Relaxed point defects in TiV2CoTc2 (Pmma)

Each is one defect in a periodic cell, named by the atoms that it adds and removes. Nearby atoms may have rearranged, and its site needn't be the most stable one. Unless it was free, the lattice is the bulk crystal's, which may come from another functional.

One Ti vacancy (Co24Tc48Ti23V48, net moment 1 μB), relaxed in r2SCAN:
143
Lattice="8.487 0 0 0 9.0012 0 16.974 0 25.4926" pbc="T T T"
Co 1.015 8.979 0.947
Ti 1.067 2.96 1.017
Ti 5.289 3.01 1.03
Ti 5.359 6.035 1.033
Ti 0.98 6.129 1.022
Ti 5.325 8.982 1.015
Co 3.195 1.505 1.094
Co 7.408 1.557 1.098
Co 3.164 4.535 1.104
Co 7.432 4.465 1.11
Co 3.177 7.488 1.1
V 7.473 8.948 3.025
V 3.159 0.008 3.114
Tc 9.545 1.48 3.136
V 3.165 6.002 3.147
V 7.432 6.015 3.135
Tc 5.306 1.494 3.158
V 3.166 2.998 3.159
V 7.435 2.985 3.163
Tc 5.301 4.501 3.168
Tc 9.543 4.504 3.157
Tc 5.301 7.5 3.169
Tc 9.559 7.514 3.167
Tc 7.433 1.487 5.252
Tc 11.662 1.496 5.264
V 5.304 2.993 5.271
V 9.544 3.001 5.286
Tc 7.426 4.497 5.272
Tc 11.665 4.496 5.277
V 5.303 5.996 5.28
V 9.547 5.986 5.294
Tc 7.431 7.498 5.261
Tc 11.665 7.498 5.274
V 5.311 8.999 5.25
V 9.541 8.997 5.256
Tc 5.305 1.494 7.397
Tc 9.545 1.495 7.402
V 7.423 2.993 7.409
V 11.671 2.993 7.41
Tc 5.304 4.495 7.405
Tc 9.545 4.495 7.407
V 7.422 5.998 7.409
V 11.671 5.997 7.413
Tc 5.305 7.498 7.403
Tc 9.546 7.497 7.405
V 7.425 8.995 7.398
V 11.67 8.997 7.401
Tc 7.425 1.494 9.523
Tc 11.669 1.495 9.523
V 9.546 2.994 9.536
V 13.791 2.994 9.536
Tc 7.425 4.495 9.526
Tc 11.668 4.495 9.526
V 9.546 5.996 9.537
V 13.79 5.997 9.536
Tc 7.425 7.496 9.524
Tc 11.668 7.496 9.525
V 9.546 8.995 9.533
V 13.791 8.996 9.532
Co 9.547 1.494 11.6
Co 13.789 1.494 11.599
Co 9.547 4.494 11.602
Co 13.789 4.494 11.601
Co 9.546 7.496 11.6
Co 13.79 7.496 11.6
Ti 11.668 2.994 11.691
Ti 15.911 2.994 11.692
Ti 11.668 5.995 11.692
Ti 15.911 5.995 11.692
Ti 11.668 8.996 11.691
Ti 15.912 8.996 11.691
Ti 9.546 2.994 13.776
Ti 13.789 2.994 13.775
Ti 9.546 5.995 13.776
Ti 13.789 5.995 13.775
Ti 9.546 8.995 13.776
Ti 13.789 8.995 13.776
Co 11.667 1.494 13.867
Co 15.911 1.493 13.867
Co 11.667 4.494 13.866
Co 15.912 4.494 13.866
Co 11.667 7.495 13.867
Co 15.911 7.495 13.867
Tc 13.789 1.493 15.942
Tc 18.033 1.493 15.942
V 11.668 2.993 15.933
V 15.911 2.993 15.933
Tc 13.789 4.494 15.939
Tc 18.033 4.494 15.941
V 11.668 5.994 15.933
V 15.911 5.994 15.933
Tc 13.789 7.495 15.942
Tc 18.033 7.495 15.942
V 11.668 8.995 15.934
V 15.911 8.995 15.934
Tc 15.911 1.493 18.064
Tc 20.155 1.493 18.064
V 13.789 2.993 18.06
V 18.033 2.994 18.06
Tc 15.91 4.493 18.06
Tc 20.155 4.494 18.06
V 13.79 5.994 18.059
V 18.032 5.994 18.059
Tc 15.911 7.495 18.062
Tc 20.155 7.495 18.063
V 13.79 8.995 18.061
V 18.033 8.995 18.061
Tc 13.792 1.491 20.203
Tc 18.031 1.492 20.199
V 15.911 2.991 20.195
V 20.155 2.992 20.194
Tc 13.791 4.493 20.194
Tc 18.031 4.493 20.191
V 15.911 5.995 20.195
V 20.155 5.995 20.193
Tc 13.791 7.496 20.199
Tc 18.032 7.495 20.197
V 15.907 8.994 20.205
V 20.16 8.994 20.203
Tc 15.913 1.48 22.333
Tc 20.154 1.49 22.319
V 18.031 2.994 22.324
V 22.278 2.987 22.319
Tc 15.91 4.498 22.314
Tc 20.155 4.496 22.304
V 18.034 5.994 22.315
V 22.276 6 22.31
Tc 15.911 7.498 22.324
Tc 20.157 7.499 22.315
V 18.028 8.995 22.316
V 22.282 8.997 22.354
Co 18.048 7.468 24.331
Co 18.029 1.503 24.376
Co 22.282 1.474 24.394
Ti 20.158 3 24.449
Co 18.031 4.506 24.383
Co 22.276 4.504 24.373
Co 22.262 7.508 24.367
Ti 24.392 2.99 24.454
Ti 20.156 5.993 24.47
Ti 24.389 5.999 24.464
Ti 20.091 8.996 24.531
Ti 24.484 8.951 24.607

One V vacancy (Co24Tc48Ti24V47, net moment 2.1 μB), relaxed in r2SCAN:
143
Lattice="8.487 0 0 0 9.0012 0 16.974 0 25.4926" pbc="T T T"
Ti 1.061 0 1.046
Ti 5.304 0 1.047
Ti 1.061 3.002 1.048
Ti 5.304 3 1.048
Ti 1.061 5.999 1.048
Ti 5.304 6.001 1.048
Co 3.182 1.499 1.133
Co 7.427 1.499 1.133
Co 3.185 4.501 1.13
Co 7.424 4.501 1.13
Co 3.182 7.502 1.133
Co 7.427 7.502 1.133
V 3.183 0 3.201
V 7.426 0 3.201
Tc 5.304 1.499 3.204
Tc 9.548 1.497 3.207
V 3.177 3.001 3.205
V 7.432 3.001 3.205
Tc 5.304 4.501 3.204
Tc 9.548 4.501 3.199
V 3.177 6.001 3.205
V 7.432 6.001 3.205
Tc 5.304 7.502 3.204
Tc 9.548 7.504 3.207
V 5.304 0 5.338
V 9.548 0 5.328
Tc 7.423 1.499 5.318
Tc 11.673 1.499 5.318
V 5.304 3 5.318
V 9.548 2.995 5.341
Tc 7.426 4.501 5.325
Tc 11.67 4.501 5.325
V 5.304 6.001 5.318
V 9.548 6.007 5.341
Tc 7.423 7.502 5.318
Tc 11.673 7.502 5.318
Tc 5.304 1.498 7.445
Tc 5.304 7.503 7.445
V 7.465 0 7.481
V 11.63 0 7.481
Tc 9.548 1.504 7.451
V 7.426 2.991 7.456
V 11.669 2.991 7.456
Tc 5.304 4.501 7.45
Tc 9.548 4.501 7.452
V 7.426 6.01 7.456
V 11.669 6.01 7.456
Tc 9.548 7.498 7.451
V 13.791 0 9.566
Tc 7.422 1.502 9.555
Tc 11.674 1.502 9.555
V 9.548 2.963 9.554
V 13.791 2.988 9.56
Tc 7.435 4.501 9.555
Tc 11.661 4.501 9.555
V 9.548 6.038 9.554
V 13.791 6.013 9.56
Tc 7.422 7.499 9.555
Tc 11.674 7.499 9.555
Co 13.791 1.485 11.636
Co 9.548 4.501 11.619
Co 13.791 4.501 11.612
Co 13.791 7.516 11.636
Ti 11.602 0 11.66
Ti 15.981 0 11.66
Co 9.548 1.555 11.685
Ti 11.667 2.991 11.689
Ti 15.915 2.991 11.689
Ti 11.667 6.01 11.689
Ti 15.915 6.01 11.689
Co 9.548 7.446 11.685
Ti 13.791 0 13.744
Ti 9.548 0 13.765
Ti 9.548 2.997 13.761
Ti 13.791 3.002 13.766
Ti 9.548 6.005 13.761
Ti 13.791 5.999 13.766
Co 11.667 1.497 13.851
Co 15.916 1.497 13.851
Co 11.67 4.501 13.853
Co 15.913 4.501 13.853
Co 11.667 7.504 13.851
Co 15.916 7.504 13.851
V 11.67 0 15.916
V 15.912 0 15.916
Tc 13.791 1.499 15.922
Tc 18.035 1.5 15.93
V 11.668 3 15.915
V 15.914 3 15.915
Tc 13.791 4.501 15.927
Tc 18.035 4.501 15.931
V 11.668 6.001 15.915
V 15.914 6.001 15.915
Tc 13.791 7.502 15.922
Tc 18.035 7.501 15.93
V 13.791 0 18.042
V 18.035 0 18.044
Tc 15.912 1.5 18.043
Tc 20.157 1.5 18.043
V 13.791 3 18.043
V 18.035 3.001 18.043
Tc 15.912 4.501 18.045
Tc 20.158 4.501 18.045
V 13.791 6.001 18.043
V 18.035 6 18.043
Tc 15.912 7.501 18.043
Tc 20.157 7.501 18.043
V 15.913 0 20.177
V 20.157 0 20.177
Tc 13.791 1.5 20.176
Tc 18.035 1.5 20.177
V 15.913 3 20.176
V 20.157 3 20.176
Tc 13.791 4.501 20.178
Tc 18.035 4.501 20.177
V 15.913 6.001 20.176
V 20.157 6.001 20.176
Tc 13.791 7.501 20.176
Tc 18.035 7.501 20.177
V 18.035 0 22.303
V 22.278 0 22.302
Tc 15.913 1.5 22.294
Tc 20.157 1.5 22.294
V 18.035 3 22.303
V 22.278 3 22.303
Tc 15.913 4.501 22.294
Tc 20.157 4.501 22.294
V 18.035 6.001 22.303
V 22.278 6.001 22.303
Tc 15.913 7.501 22.294
Tc 20.157 7.501 22.294
Co 18.035 1.501 24.366
Co 22.278 1.5 24.365
Co 18.035 4.501 24.366
Co 22.278 4.501 24.365
Co 18.035 7.5 24.366
Co 22.278 7.502 24.365
Ti 20.157 0 24.458
Ti 24.4 0 24.458
Ti 20.156 3.001 24.458
Ti 24.4 3.001 24.458
Ti 20.156 6.001 24.458
Ti 24.4 6.001 24.458

One Tc vacancy (Co24Tc47Ti24V48, net moment 0.7 μB), relaxed in r2SCAN:
143
Lattice="8.487 0 0 0 9.0012 0 16.974 0 25.4926" pbc="T T T"
Ti 5.304 3.01 1.039
Ti 1.061 6.001 1.034
Ti 5.304 6.001 1.042
Ti 5.304 8.992 1.039
Ti 1.061 0.044 1.111
Co 3.199 1.5 1.118
Co 7.41 1.5 1.118
Ti 1.061 2.956 1.111
Co 3.176 4.496 1.126
Co 7.433 4.496 1.126
Co 3.176 7.506 1.126
Co 7.433 7.506 1.126
V 3.152 0.032 3.178
V 7.456 0.032 3.178
Tc 5.304 1.5 3.181
V 3.152 2.968 3.178
V 7.456 2.968 3.178
Tc 5.304 4.496 3.186
Tc 9.548 4.488 3.19
V 3.189 6.001 3.179
V 7.42 6.001 3.179
Tc 5.304 7.506 3.186
Tc 9.548 7.513 3.19
V 9.548 0.025 5.254
Tc 7.444 1.5 5.274
Tc 11.652 1.5 5.274
V 5.304 3.005 5.286
V 9.548 2.976 5.254
Tc 7.427 4.497 5.288
Tc 11.669 4.497 5.288
V 5.304 6.001 5.289
V 9.548 6.001 5.301
Tc 7.427 7.504 5.288
Tc 11.669 7.504 5.288
V 5.304 8.997 5.286
Tc 5.304 1.5 7.409
Tc 9.548 1.5 7.416
V 7.429 3.003 7.421
V 11.667 3.003 7.421
Tc 5.304 4.501 7.42
Tc 9.548 4.496 7.409
V 7.427 6.001 7.415
V 11.669 6.001 7.415
Tc 5.304 7.5 7.42
Tc 9.548 7.506 7.409
V 7.429 8.998 7.421
V 11.667 8.998 7.421
V 9.548 0.001 9.54
V 13.791 0 9.542
Tc 7.424 1.5 9.533
Tc 11.671 1.5 9.533
V 9.548 2.999 9.54
V 13.791 3.001 9.542
Tc 7.429 4.5 9.533
Tc 11.667 4.5 9.533
V 9.548 6.001 9.544
V 13.791 6.001 9.542
Tc 7.429 7.501 9.533
Tc 11.667 7.501 9.533
Co 9.548 1.5 11.604
Co 13.791 1.5 11.606
Co 9.548 4.502 11.605
Co 13.791 4.501 11.604
Co 9.548 7.5 11.605
Co 13.791 7.5 11.604
Ti 11.669 0 11.696
Ti 15.914 0 11.696
Ti 11.669 3 11.696
Ti 15.914 3 11.696
Ti 11.67 6.001 11.698
Ti 15.913 6.001 11.698
Ti 9.548 0 13.777
Ti 13.791 0 13.777
Ti 9.548 3 13.777
Ti 13.791 3.001 13.777
Ti 9.548 6.001 13.778
Ti 13.791 6.001 13.778
Co 11.67 1.5 13.867
Co 15.913 1.5 13.867
Co 11.669 4.501 13.867
Co 15.913 4.501 13.867
Co 11.669 7.501 13.867
Co 15.913 7.501 13.867
V 11.67 0 15.931
V 15.913 0 15.931
Tc 13.791 1.5 15.94
Tc 18.035 1.5 15.939
V 11.67 3 15.931
V 15.913 3 15.931
Tc 13.791 4.501 15.939
Tc 18.035 4.5 15.939
V 11.669 6.001 15.932
V 15.913 6.001 15.932
Tc 13.791 7.501 15.939
Tc 18.035 7.501 15.939
V 13.791 0 18.057
V 18.035 0 18.057
Tc 15.913 1.5 18.057
Tc 20.156 1.5 18.057
V 13.791 3 18.057
V 18.035 3.001 18.057
Tc 15.913 4.501 18.057
Tc 20.157 4.501 18.057
V 13.791 6.001 18.057
V 18.035 6.001 18.057
Tc 15.913 7.501 18.057
Tc 20.157 7.501 18.057
V 15.913 0 20.191
V 20.157 0 20.191
Tc 13.791 1.5 20.19
Tc 18.035 1.5 20.191
V 15.913 3 20.191
V 20.157 3 20.191
Tc 13.791 4.501 20.19
Tc 18.035 4.501 20.19
V 15.914 6.001 20.19
V 20.156 6.001 20.19
Tc 13.791 7.501 20.19
Tc 18.035 7.501 20.19
V 18.035 0.002 22.318
V 22.278 0.001 22.319
Tc 15.913 1.5 22.309
Tc 20.157 1.5 22.309
V 18.035 2.998 22.318
V 22.278 3 22.319
Tc 15.915 4.5 22.306
Tc 20.155 4.5 22.306
V 18.035 6.001 22.319
V 22.278 6.001 22.311
Tc 15.915 7.502 22.306
Tc 20.155 7.502 22.306
Co 18.035 1.5 24.389
Co 22.278 1.5 24.388
Co 18.035 4.491 24.394
Co 22.278 4.499 24.371
Co 18.035 7.51 24.394
Co 22.278 7.503 24.371
Ti 20.147 3.002 24.47
Ti 24.41 3.002 24.47
Ti 20.159 6.001 24.462
Ti 24.397 6.001 24.462
Ti 20.147 9 24.47
Ti 24.41 9 24.47

One Co vacancy (Co23Tc48Ti24V48, net moment 2.6 μB), relaxed in r2SCAN:
143
Lattice="8.487 0 0 0 9.0012 0 16.974 0 25.4926" pbc="T T T"
Ti 1.061 0 1.043
Ti 5.304 0 1.043
Ti 1.061 3.001 1.043
Ti 5.304 3.001 1.043
Ti 1.061 6.001 1.043
Ti 5.304 6.001 1.043
Co 3.182 1.5 1.133
Co 7.426 1.5 1.133
Co 3.183 4.501 1.133
Co 7.426 4.501 1.133
Co 3.183 7.501 1.133
Co 7.426 7.501 1.133
V 3.182 0 3.195
V 7.427 0 3.195
Tc 5.304 1.5 3.203
Tc 9.548 1.5 3.203
V 3.182 3 3.195
V 7.427 3 3.195
Tc 5.304 4.501 3.204
Tc 9.548 4.501 3.204
V 3.182 6.001 3.195
V 7.426 6.001 3.195
Tc 5.304 7.5 3.204
Tc 9.548 7.501 3.204
V 5.304 0 5.319
V 9.548 0.001 5.323
Tc 7.426 1.5 5.317
Tc 11.669 1.5 5.317
V 5.304 3.001 5.319
V 9.548 3 5.323
Tc 7.427 4.501 5.32
Tc 11.669 4.501 5.32
V 5.304 6.001 5.32
V 9.548 6.001 5.32
Tc 7.427 7.501 5.32
Tc 11.669 7.501 5.32
Tc 5.304 1.5 7.444
V 7.428 3.003 7.449
V 11.668 3.003 7.449
V 7.428 8.998 7.449
V 11.668 8.998 7.449
Tc 9.548 1.5 7.452
Tc 5.304 4.502 7.45
Tc 9.548 4.498 7.457
V 7.428 6.001 7.454
V 11.668 6.001 7.454
Tc 5.304 7.5 7.45
Tc 9.548 7.504 7.457
V 9.548 0.031 9.615
Tc 7.421 1.5 9.552
Tc 11.675 1.5 9.552
V 9.548 2.969 9.615
V 13.791 3.004 9.58
Tc 7.427 4.498 9.567
Tc 11.669 4.498 9.567
V 9.548 6.001 9.562
V 13.791 6.001 9.57
Tc 7.427 7.503 9.567
Tc 11.669 7.503 9.567
V 13.791 8.998 9.58
Co 13.791 1.5 11.627
Co 9.548 4.54 11.624
Co 13.791 4.473 11.63
Co 9.548 7.462 11.624
Co 13.791 7.529 11.63
Ti 11.618 0.028 11.711
Ti 15.965 0.028 11.711
Ti 11.618 2.972 11.711
Ti 15.965 2.972 11.711
Ti 11.681 6.001 11.713
Ti 15.902 6.001 11.713
Ti 9.548 0.023 13.758
Ti 13.791 -0.001 13.767
Ti 9.548 2.977 13.758
Ti 13.791 3.001 13.767
Ti 9.548 6.001 13.78
Ti 13.791 6.001 13.786
Co 11.683 1.5 13.892
Co 15.9 1.5 13.892
Co 11.668 4.495 13.865
Co 15.915 4.495 13.865
Co 11.668 7.506 13.865
Co 15.915 7.506 13.865
Tc 13.791 1.5 15.935
Tc 18.035 1.5 15.931
V 11.67 3.002 15.929
V 15.913 3.002 15.929
Tc 13.791 4.5 15.936
Tc 18.035 4.495 15.925
V 11.668 6.001 15.924
V 15.914 6.001 15.924
Tc 13.791 7.502 15.936
Tc 18.035 7.507 15.925
V 11.67 8.999 15.929
V 15.913 8.999 15.929
V 13.791 0.001 18.049
V 18.035 0 18.048
Tc 15.914 1.5 18.049
Tc 20.156 1.5 18.049
V 13.791 3 18.049
V 18.035 3 18.048
Tc 15.915 4.501 18.048
Tc 20.155 4.501 18.048
V 18.035 6.001 18.048
Tc 15.915 7.501 18.048
Tc 20.155 7.501 18.048
V 13.791 6.001 18.05
V 15.914 0 20.182
V 20.156 0 20.182
Tc 13.791 1.5 20.181
Tc 18.035 1.5 20.181
V 15.914 3 20.182
V 20.156 3 20.182
Tc 13.791 4.501 20.18
Tc 18.035 4.501 20.18
V 15.913 6.001 20.181
V 20.157 6.001 20.181
Tc 13.791 7.501 20.18
Tc 18.035 7.501 20.18
V 18.035 0 22.306
V 22.278 0 22.306
Tc 15.913 1.5 22.297
Tc 20.156 1.5 22.297
V 18.035 3.001 22.306
V 22.278 3.001 22.306
Tc 15.913 4.501 22.297
Tc 20.157 4.501 22.297
V 18.035 6.001 22.306
V 22.278 6.001 22.306
Tc 15.913 7.501 22.297
Tc 20.157 7.501 22.297
Co 18.035 1.5 24.367
Co 22.278 1.5 24.367
Co 18.035 4.501 24.367
Co 22.278 4.501 24.367
Co 18.035 7.501 24.367
Co 22.278 7.501 24.367
Ti 20.157 0 24.458
Ti 24.4 0 24.458
Ti 20.157 3 24.458
Ti 24.4 3 24.458
Ti 20.156 6.001 24.458
Ti 24.4 6.001 24.458
